Relaxed structures: P21/c MoO2(10-1) on Pnma TiSi(110)

4 cells of MoO2(10-1) on 3 of TiSi(110), with [010] along [001]; the film is strained by +2.5% and +0.2% in the plane and −2.0% along its normal. The learned potential PET-MAD placed the film on the substrate, for up to three pairs of terminations. DFT then relaxed up to 6 Å on each side of the interface, with the rest of the substrate held and the rest of the film rigid, and the same atoms of each slab alone.

The interface (40 Mo, 80 O, 48 Si and 48 Ti atoms), relaxed in r2SCAN+rVV10:
216
Lattice="4.9881 0 0 0 22.3298 0 0 0 38.4" pbc="T T F"
Ti 1.946 5.649 7.109
Ti 1.946 13.092 7.109
Ti 1.946 20.535 7.109
Si 4.44 4.837 7.18
Si 4.44 12.28 7.18
Si 4.44 19.724 7.18
Si 1.782 0.673 7.404
Si 1.782 8.117 7.404
Si 1.782 15.56 7.404
Ti 4.365 7.326 8.058
Ti 4.365 14.769 8.058
Ti 4.365 22.213 8.058
Ti 0.637 2.788 8.485
Ti 0.637 10.232 8.485
Ti 0.637 17.675 8.485
Si 3.182 2.088 8.655
Si 3.182 9.532 8.655
Si 3.182 16.975 8.655
Si 0.682 5.229 9.168
Si 0.682 12.672 9.168
Si 0.682 20.116 9.168
Ti 3.116 4.489 9.542
Ti 3.116 11.932 9.542
Ti 3.116 19.376 9.542
Ti 1.85 7.371 9.987
Ti 1.85 14.814 9.987
Ti 1.85 22.258 9.987
Si 4.242 6.614 10.45
Si 4.242 14.057 10.45
Si 4.242 21.5 10.45
Si 1.804 2.362 10.683
Si 1.804 9.805 10.683
Si 1.804 17.248 10.683
Ti 4.354 1.622 11.088
Ti 4.354 9.065 11.088
Ti 4.354 16.508 11.088
Ti 0.635 4.475 11.594
Ti 0.635 11.918 11.594
Ti 0.635 19.361 11.594
Si 3.214 3.738 11.991
Si 3.214 11.181 11.991
Si 3.214 18.624 11.991
Si 0.722 6.939 12.261
Si 0.722 14.382 12.261
Si 0.722 21.825 12.261
Ti 3.133 6.191 12.678
Ti 3.133 13.634 12.678
Ti 3.133 21.077 12.678
Ti 1.855 1.627 13.148
Ti 1.855 9.07 13.148
Ti 1.855 16.513 13.148
Si 4.27 0.874 13.563
Si 4.271 8.323 13.573
Si 4.259 15.75 13.591
Si 1.796 4.114 13.841
Si 1.778 18.997 13.836
Si 1.787 11.548 13.851
Ti 4.374 3.337 14.229
Ti 4.356 10.799 14.272
Ti 4.355 18.227 14.278
Ti 0.646 6.235 14.694
Ti 0.65 21.125 14.72
Ti 0.641 13.66 14.752
Si 3.278 5.442 15.214
Si 3.22 12.929 15.177
Si 3.238 20.37 15.15
Si 0.752 1.252 15.407
Si 0.722 16.142 15.412
Si 0.722 8.696 15.45
Ti 3.158 0.516 15.885
Ti 3.124 7.953 15.89
Ti 3.146 15.355 16.002
Ti 1.915 3.369 16.233
Ti 1.86 18.259 16.24
Ti 1.872 10.855 16.267
Si 4.404 2.685 16.709
Si 4.316 10.106 16.734
Si 4.25 17.56 16.783
Si 1.677 5.87 16.925
Si 1.813 20.671 16.983
Si 1.814 13.353 17.064
Ti 4.405 20.07 17.516
Ti 4.372 12.499 17.552
Ti 0.631 0.51 17.822
Ti 0.578 15.352 17.8
Ti 0.421 7.938 17.963
Ti 4.528 5.098 18.146
Si 2.891 7.191 18.428
Si 2.954 22.013 18.435
Si 0.899 17.806 18.457
Si 2.102 4.189 18.577
Si 1.684 11.576 18.632
Si 3.092 14.772 18.771
Ti 3.636 2.186 19.03
Ti 3.243 9.534 19.037
Ti 3.142 17.374 19.206
O 0.099 11.937 19.411
O 0.185 20.483 19.354
O 0.183 6.446 19.583
O 0.028 9.183 19.573
O 4.768 14.881 19.578
O 0.172 1.036 19.655
O 4.708 3.715 19.702
O 4.954 17.804 19.882
Mo 1.304 13.554 20.257
Mo 1.425 7.959 20.388
Mo 1.296 2.59 20.498
Mo 1.26 16.085 20.473
Mo 1.331 21.801 20.485
Mo 1.313 19.356 20.558
Mo 1.164 4.997 20.71
Mo 1.23 10.443 20.756
O 2.734 9.289 21.239
O 2.522 17.729 21.197
O 2.415 1.05 21.359
O 2.339 6.453 21.453
O 2.277 12.075 21.463
O 2.359 14.792 21.521
O 2.535 20.515 21.511
O 2.365 3.726 21.704
O 4.887 13.477 21.749
O 4.933 2.313 21.914
O 4.987 7.907 21.897
O 0.078 19.114 21.945
O 4.727 5.071 22.023
O 4.739 10.675 21.965
O 4.793 16.266 21.985
O 4.818 21.823 21.968
Mo 3.764 1.048 22.834
Mo 3.738 12.256 22.806
Mo 3.804 17.819 22.839
Mo 3.773 6.669 22.858
Mo 3.82 14.711 22.909
Mo 3.807 3.53 23.022
Mo 3.87 9.115 23.002
Mo 3.862 20.32 22.98
O 2.781 10.678 23.827
O 2.774 16.306 23.807
O 2.808 5.136 23.897
O 2.791 21.868 23.86
O 2.683 2.231 24.026
O 2.658 7.87 23.985
O 2.689 13.434 24.001
O 2.68 19.014 23.963
O 0.18 0.907 24.2
O 0.177 6.492 24.198
O 0.186 12.079 24.164
O 0.168 17.659 24.204
O 0.309 3.627 24.333
O 0.278 9.201 24.339
O 0.292 14.788 24.301
O 0.308 20.377 24.342
Mo 1.33 5.212 25.189
Mo 1.33 10.794 25.189
Mo 1.33 16.377 25.189
Mo 1.33 21.959 25.189
Mo 1.253 2.099 25.352
Mo 1.253 7.682 25.352
Mo 1.253 13.264 25.352
Mo 1.253 18.846 25.352
O 2.259 3.685 26.269
O 2.259 9.268 26.269
O 2.259 14.85 26.269
O 2.259 20.433 26.269
O 2.348 0.822 26.418
O 2.348 6.404 26.418
O 2.348 11.987 26.418
O 2.348 17.569 26.418
O 4.873 5.06 26.544
O 4.873 10.643 26.544
O 4.873 16.225 26.544
O 4.873 21.807 26.544
O 4.75 2.196 26.695
O 4.75 7.778 26.695
O 4.75 13.361 26.695
O 4.75 18.943 26.695
Mo 3.743 3.774 27.556
Mo 3.743 9.357 27.556
Mo 3.743 14.939 27.556
Mo 3.743 20.521 27.556
Mo 3.797 0.671 27.674
Mo 3.797 6.254 27.674
Mo 3.797 11.836 27.674
Mo 3.797 17.419 27.674
O 2.787 2.263 28.683
O 2.787 7.845 28.683
O 2.787 13.427 28.683
O 2.787 19.01 28.683
O 2.728 4.966 28.814
O 2.728 10.549 28.814
O 2.728 16.131 28.814
O 2.728 21.714 28.814
O 0.154 3.615 29.021
O 0.154 9.197 29.021
O 0.154 14.78 29.021
O 0.154 20.362 29.021
O 0.209 0.789 29.153
O 0.209 6.371 29.153
O 0.209 11.954 29.153
O 0.209 17.536 29.153
Mo 1.365 2.277 29.895
Mo 1.365 7.86 29.895
Mo 1.365 13.442 29.895
Mo 1.365 19.024 29.895
Mo 1.313 4.887 30.022
Mo 1.313 10.469 30.022
Mo 1.313 16.052 30.022
Mo 1.313 21.634 30.022
O 1.785 0.836 31.094
O 1.785 6.419 31.094
O 1.785 12.001 31.094
O 1.785 17.583 31.094
O 1.377 3.526 31.346
O 1.377 9.108 31.346
O 1.377 14.691 31.346
O 1.377 20.273 31.346

The strained slab of P21/c MoO2(10-1) alone (40 Mo and 80 O atoms), relaxed in r2SCAN+rVV10:
120
Lattice="4.9881 0 0 0 22.3298 0 0 0 25.6" pbc="T T F"
O 0.929 0.93 6.848
O 0.995 3.812 6.819
O 0.94 6.513 6.841
O 0.992 9.397 6.821
O 0.923 12.095 6.85
O 0.998 14.976 6.819
O 0.943 17.678 6.841
O 0.99 20.562 6.821
Mo 1.27 2.385 8.071
Mo 1.272 7.963 8.072
Mo 1.27 13.551 8.07
Mo 1.271 19.129 8.072
Mo 1.223 5.152 8.197
Mo 1.22 10.729 8.199
Mo 1.224 16.317 8.197
Mo 1.22 21.895 8.199
O 2.449 0.99 8.867
O 2.463 3.75 8.905
O 2.45 6.572 8.871
O 2.464 9.329 8.905
O 2.449 12.155 8.866
O 2.464 14.915 8.905
O 2.45 17.738 8.872
O 2.463 20.494 8.905
O 4.891 2.384 9.297
O 4.891 7.965 9.297
O 4.892 13.549 9.297
O 4.89 19.131 9.296
O 4.773 5.144 9.405
O 4.773 10.725 9.406
O 4.773 16.309 9.405
O 4.773 21.891 9.406
Mo 3.759 1.137 10.407
Mo 3.76 6.718 10.408
Mo 3.759 12.302 10.407
Mo 3.76 17.883 10.408
Mo 3.795 3.592 10.495
Mo 3.795 9.173 10.495
Mo 3.795 14.757 10.495
Mo 3.795 20.339 10.495
O 2.768 5.172 11.358
O 2.768 10.755 11.358
O 2.769 16.337 11.36
O 2.767 21.92 11.358
O 2.648 2.334 11.515
O 2.648 7.916 11.516
O 2.648 13.499 11.515
O 2.649 19.081 11.516
O 0.169 0.963 11.698
O 0.169 6.545 11.698
O 0.168 12.128 11.698
O 0.169 17.71 11.698
O 0.279 3.679 11.81
O 0.279 9.261 11.811
O 0.278 14.844 11.811
O 0.279 20.426 11.81
Mo 1.304 5.267 12.719
Mo 1.304 10.849 12.719
Mo 1.304 16.431 12.719
Mo 1.304 22.014 12.719
Mo 1.226 2.154 12.882
Mo 1.226 7.737 12.882
Mo 1.226 13.319 12.882
Mo 1.226 18.901 12.882
O 2.233 3.74 13.798
O 2.233 9.323 13.798
O 2.233 14.905 13.798
O 2.233 20.488 13.798
O 2.322 0.877 13.948
O 2.322 6.459 13.948
O 2.322 12.041 13.948
O 2.322 17.624 13.948
O 4.847 5.115 14.073
O 4.847 10.697 14.073
O 4.847 16.28 14.073
O 4.847 21.862 14.073
O 4.723 2.251 14.225
O 4.723 7.833 14.225
O 4.723 13.416 14.225
O 4.723 18.998 14.225
Mo 3.717 3.829 15.086
Mo 3.717 9.412 15.086
Mo 3.717 14.994 15.086
Mo 3.717 20.576 15.086
Mo 3.771 0.726 15.204
Mo 3.771 6.309 15.204
Mo 3.771 11.891 15.204
Mo 3.771 17.474 15.204
O 2.76 2.317 16.213
O 2.76 7.9 16.213
O 2.76 13.482 16.213
O 2.76 19.065 16.213
O 2.701 5.021 16.344
O 2.701 10.604 16.344
O 2.701 16.186 16.344
O 2.701 21.769 16.344
O 0.128 3.67 16.55
O 0.128 9.252 16.55
O 0.128 14.835 16.55
O 0.128 20.417 16.55
O 0.183 0.844 16.683
O 0.183 6.426 16.683
O 0.183 12.009 16.683
O 0.183 17.591 16.683
Mo 1.338 2.332 17.425
Mo 1.338 7.915 17.425
Mo 1.338 13.497 17.425
Mo 1.338 19.079 17.425
Mo 1.287 4.942 17.552
Mo 1.287 10.524 17.552
Mo 1.287 16.107 17.552
Mo 1.287 21.689 17.552
O 1.758 0.891 18.624
O 1.758 6.473 18.624
O 1.758 12.056 18.624
O 1.758 17.638 18.624
O 1.351 3.581 18.876
O 1.351 9.164 18.876
O 1.351 14.746 18.876
O 1.351 20.328 18.876

The interface (40 Mo, 80 O, 48 Si and 48 Ti atoms), relaxed in r2SCAN+rVV10:
216
Lattice="4.9881 0 0 0 22.3298 0 0 0 38.4" pbc="T T F"
Si 1.836 0.611 6.704
Si 1.836 8.054 6.704
Si 1.836 15.497 6.704
Ti 4.349 0.014 7.322
Ti 4.349 7.457 7.322
Ti 4.349 14.901 7.322
Ti 0.602 2.746 7.822
Ti 0.602 10.189 7.822
Ti 0.602 17.632 7.822
Si 3.133 2.145 7.905
Si 3.133 9.588 7.905
Si 3.133 17.031 7.905
Si 0.633 5.261 8.175
Si 0.633 12.705 8.175
Si 0.633 20.148 8.175
Ti 3.092 4.509 8.834
Ti 3.092 11.953 8.834
Ti 3.092 19.396 8.834
Ti 1.853 7.362 9.232
Ti 1.853 14.805 9.232
Ti 1.853 22.248 9.232
Si 4.268 6.593 9.652
Si 4.268 14.037 9.652
Si 4.268 21.48 9.652
Si 1.816 2.371 9.956
Si 1.816 9.814 9.956
Si 1.816 17.257 9.956
Ti 4.36 1.622 10.33
Ti 4.36 9.065 10.33
Ti 4.36 16.509 10.33
Ti 0.645 4.509 10.771
Ti 0.645 11.952 10.771
Ti 0.645 19.396 10.771
Si 3.232 3.751 11.238
Si 3.232 11.195 11.238
Si 3.232 18.638 11.238
Si 0.725 6.955 11.504
Si 0.725 14.399 11.504
Si 0.725 21.842 11.504
Ti 3.129 6.202 11.925
Ti 3.129 13.646 11.925
Ti 3.129 21.089 11.925
Ti 1.855 1.627 12.376
Ti 1.855 9.07 12.376
Ti 1.855 16.513 12.376
Si 4.266 0.879 12.794
Si 4.266 8.322 12.794
Si 4.266 15.765 12.794
Si 1.772 4.101 13.072
Si 1.772 11.544 13.072
Si 1.772 18.987 13.072
Ti 4.349 3.353 13.49
Ti 4.349 10.796 13.49
Ti 4.349 18.239 13.49
Ti 0.606 6.232 13.937
Ti 0.654 13.688 13.935
Ti 0.642 21.119 13.963
Si 3.199 5.471 14.365
Si 3.236 12.92 14.351
Si 3.223 20.352 14.413
Si 0.722 16.187 14.62
Si 0.72 1.269 14.656
Si 0.699 8.702 14.696
Ti 3.134 15.405 15.027
Ti 3.143 0.51 15.073
Ti 3.123 7.939 15.074
Ti 1.824 3.399 15.617
Ti 1.847 10.848 15.564
Ti 1.849 18.305 15.591
Si 4.283 2.632 15.997
Si 4.227 10.055 16.026
Si 4.266 17.508 15.973
Si 1.727 5.899 16.153
Si 1.826 13.344 16.174
Si 1.782 20.804 16.249
Ti 4.419 12.575 16.585
Ti 4.285 5.097 16.652
Ti 4.336 19.954 16.786
Ti 0.674 15.424 16.997
Ti 0.68 0.594 17.134
Ti 0.538 7.914 17.211
Si 3.265 14.682 17.523
Si 3.052 7.284 17.576
Si 3.239 22.183 17.601
Si 0.614 10.374 17.931
Si 0.676 17.798 17.947
Si 0.553 3 18.044
Ti 3.027 2.295 18.262
Ti 3.112 17.025 18.326
Ti 1.703 5.186 18.517
Ti 3.04 9.717 18.543
Ti 2.106 12.497 18.504
Ti 1.726 20.189 18.682
Si 4.337 5.916 19.142
Si 4.617 12.201 19.091
Si 4.353 19.235 19.267
O 1.558 21.884 19.79
O 2.437 13.819 19.919
O 2.796 8.442 20.016
O 2.306 10.977 20.046
O 2.914 2.518 20.074
O 2.895 5.492 20.085
O 2.408 16.58 20.05
O 2.908 19.51 20.177
Mo 1.316 18.202 20.713
Mo 1.416 1.369 20.92
Mo 1.52 7.027 20.887
Mo 1.587 3.836 21.005
Mo 1.27 12.581 21.006
Mo 1.507 15.052 21.135
Mo 1.526 9.446 21.165
Mo 1.505 20.657 21.289
O 0.312 16.592 21.706
O 0.315 2.606 21.924
O 0.485 5.404 21.859
O 0.318 22.213 21.907
O 0.312 8.155 22.025
O 0.387 10.962 21.981
O 0.311 19.34 22.07
O 0.263 13.828 22.153
O 2.758 1.185 22.261
O 2.836 6.821 22.285
O 2.804 12.376 22.325
O 2.744 17.98 22.301
O 2.986 3.951 22.382
O 2.841 15.084 22.438
O 2.896 9.5 22.467
O 2.942 20.736 22.488
Mo 3.999 5.522 23.26
Mo 3.938 11.119 23.328
Mo 3.927 16.708 23.267
Mo 3.945 22.308 23.342
Mo 3.869 2.435 23.421
Mo 3.9 7.989 23.459
Mo 3.869 13.579 23.483
Mo 3.858 19.129 23.453
O 4.915 3.99 24.305
O 4.891 9.572 24.345
O 4.884 15.192 24.337
O 4.904 20.759 24.328
O 0.037 1.167 24.472
O 0.047 6.704 24.477
O 0.021 12.29 24.509
O 0.035 17.863 24.461
O 2.537 5.364 24.622
O 2.518 10.946 24.648
O 2.53 16.537 24.639
O 2.526 22.122 24.657
O 2.421 2.495 24.762
O 2.424 8.074 24.79
O 2.392 13.667 24.8
O 2.419 19.243 24.796
Mo 1.391 4.083 25.658
Mo 1.391 9.666 25.658
Mo 1.391 15.248 25.658
Mo 1.391 20.831 25.658
Mo 1.468 0.971 25.821
Mo 1.468 6.553 25.821
Mo 1.468 12.136 25.821
Mo 1.468 17.718 25.821
O 0.462 2.557 26.737
O 0.462 8.139 26.737
O 0.462 13.722 26.737
O 0.462 19.304 26.737
O 0.372 5.276 26.887
O 0.372 10.858 26.887
O 0.372 16.441 26.887
O 0.372 22.023 26.887
O 2.835 3.932 27.012
O 2.835 9.514 27.012
O 2.835 15.097 27.012
O 2.835 20.679 27.012
O 2.959 1.067 27.164
O 2.959 6.65 27.164
O 2.959 12.232 27.164
O 2.959 17.815 27.164
Mo 3.966 2.646 28.025
Mo 3.966 8.228 28.025
Mo 3.966 13.811 28.025
Mo 3.966 19.393 28.025
Mo 3.911 5.125 28.143
Mo 3.911 10.708 28.143
Mo 3.911 16.29 28.143
Mo 3.911 21.873 28.143
O 4.922 1.134 29.152
O 4.922 6.717 29.152
O 4.922 12.299 29.152
O 4.922 17.881 29.152
O 4.981 3.838 29.283
O 4.981 9.42 29.283
O 4.981 15.003 29.283
O 4.981 20.585 29.283
O 2.567 2.486 29.489
O 2.567 8.069 29.489
O 2.567 13.651 29.489
O 2.567 19.234 29.489
O 2.512 5.243 29.622
O 2.512 10.825 29.622
O 2.512 16.408 29.622
O 2.512 21.99 29.622
Mo 1.356 1.149 30.364
Mo 1.356 6.731 30.364
Mo 1.356 12.313 30.364
Mo 1.356 17.896 30.364
Mo 1.407 3.758 30.491
Mo 1.407 9.341 30.491
Mo 1.407 14.923 30.491
Mo 1.407 20.506 30.491
O 0.936 5.29 31.563
O 0.936 10.873 31.563
O 0.936 16.455 31.563
O 0.936 22.037 31.563
O 1.344 2.397 31.815
O 1.344 7.98 31.815
O 1.344 13.562 31.815
O 1.344 19.145 31.815
